Relaxed structures: AgBS2

In AgBS2, one S atom in 12 (4-fold site) was replaced by As or Sb. All runs used one cell of 24 atoms, in which the atoms and the lattice relaxed.

AgBS2 (R3c), relaxed in r2SCAN (VASP):
{"group": "R3c", "cell": {"a": 15.508, "c": 7.308}, "sites": [["Ag", "18b", 0.013, 0.4686, 0.9976], ["B", "18b", 0.0212, 0.1208, 0.624], ["S", "18b", 0.043, 0.2462, 0.6395], ["S", "18b", 0.131, 0.023, 0.1191]]}

As substituting for S (4-fold site) in AgBS2 (R3c), 1 in 12, relaxed in r2SCAN (VASP):
24
Lattice="0.019 -0.0893 7.1675 -0.0089 -9.0046 2.4935 7.8799 4.4715 2.3588" pbc="T T T"
Ag 4.426 -1.751 2.684
S 1.168 -1.462 2.711
B 1.659 0.281 2.732
As 3.628 0.622 2.664
Ag 3.571 -6.46 3.557
S 4.407 -4.025 3.74
S 6.636 1.112 5.021
Ag 4.18 1.622 5.007
B 7.251 2.813 5.048
S 0.577 -7.275 5.246
Ag 3.852 -2.834 5.903
S 1.338 -3.366 6.115
B 0.681 -1.694 6.259
S 1.903 -0.364 6.331
Ag 7.22 0.046 7.338
S 5.973 -4.897 7.541
B 6.702 -3.238 7.55
S 5.549 -1.85 7.467
Ag 0.483 -4.416 8.249
S 2.202 -6.32 8.595
S 6.759 2.914 8.633
B 1.107 -7.743 8.758
B 6.198 -4.37 11.086
S 7.222 -2.877 11.158

As substituting for S (4-fold site) in AgBS2 (R3c), 1 in 12, relaxed in PBEsol (VASP):
24
Lattice="0.0346 -0.0841 6.8598 -0.0118 -8.9428 2.3806 7.8392 4.4505 2.2778" pbc="T T T"
Ag 4.391 -1.745 2.625
B 1.66 0.267 2.616
As 3.638 0.622 2.585
S 1.175 -1.474 2.653
Ag 3.603 -6.439 3.338
S 4.367 -4.031 3.552
S 6.591 1.091 4.87
Ag 4.185 1.648 4.91
B 7.219 2.795 4.874
S 0.588 -7.222 4.973
Ag 3.857 -2.643 5.546
S 1.39 -3.331 5.833
B 0.703 -1.674 5.997
S 1.92 -0.346 6.11
Ag 7.23 0.024 7.142
S 5.934 -4.859 7.214
B 6.672 -3.208 7.217
S 5.532 -1.802 7.158
Ag 0.371 -4.415 7.814
S 2.159 -6.242 8.19
S 6.742 2.878 8.279
B 1.096 -7.679 8.378
B 6.173 -4.348 10.61
S 7.171 -2.843 10.67

Sb substituting for S (4-fold site) in AgBS2 (R3c), 1 in 12, relaxed in r2SCAN (VASP):
24
Lattice="0.0786 -0.1169 7.1696 0.0086 -9.0782 2.5294 8.0212 4.4959 2.402" pbc="T T T"
Ag 4.653 -1.828 2.673
B 1.64 0.234 2.726
Sb 3.822 0.68 2.68
S 1.167 -1.505 2.772
S 4.554 -4.053 3.796
B 7.388 2.796 5.144
S 0.592 -7.396 5.214
S 6.769 1.094 5.193
Ag 4.326 1.64 5.257
Ag 3.918 -2.897 5.968
S 1.399 -3.376 6.177
B 0.742 -1.696 6.283
S 1.962 -0.362 6.361
S 5.727 -1.93 7.426
B 6.855 -3.327 7.55
Ag 7.434 -0.03 7.508
S 6.129 -4.987 7.584
Ag 0.422 -4.467 8.239
S 2.231 -6.378 8.578
S 6.963 2.928 8.662
B 1.171 -7.818 8.777
Ag 3.744 -6.539 10.622
B 6.404 -4.434 11.145
S 7.425 -2.939 11.206

Sb substituting for S (4-fold site) in AgBS2 (R3c), 1 in 12, relaxed in PBEsol (VASP):
24
Lattice="0.0854 -0.0701 6.9279 0.0279 -9.0024 2.3859 7.9272 4.4672 2.3585" pbc="T T T"
Ag 4.618 -1.817 2.617
B 1.64 0.235 2.645
Sb 3.817 0.677 2.589
S 1.177 -1.504 2.691
S 4.486 -4.034 3.656
S 0.623 -7.312 4.997
S 6.679 1.08 5.045
B 7.307 2.785 5.006
Ag 4.287 1.694 5.102
Ag 3.9 -2.715 5.68
S 1.423 -3.319 5.937
B 0.749 -1.648 6.064
S 1.973 -0.319 6.163
S 5.679 -1.861 7.176
S 6.061 -4.93 7.3
B 6.794 -3.275 7.281
Ag 7.383 -0.013 7.305
Ag 0.353 -4.426 7.893
S 2.217 -6.258 8.204
B 1.184 -7.711 8.433
S 6.878 2.922 8.396
Ag 3.714 -6.41 10.19
B 6.344 -4.365 10.766
S 7.347 -2.862 10.841
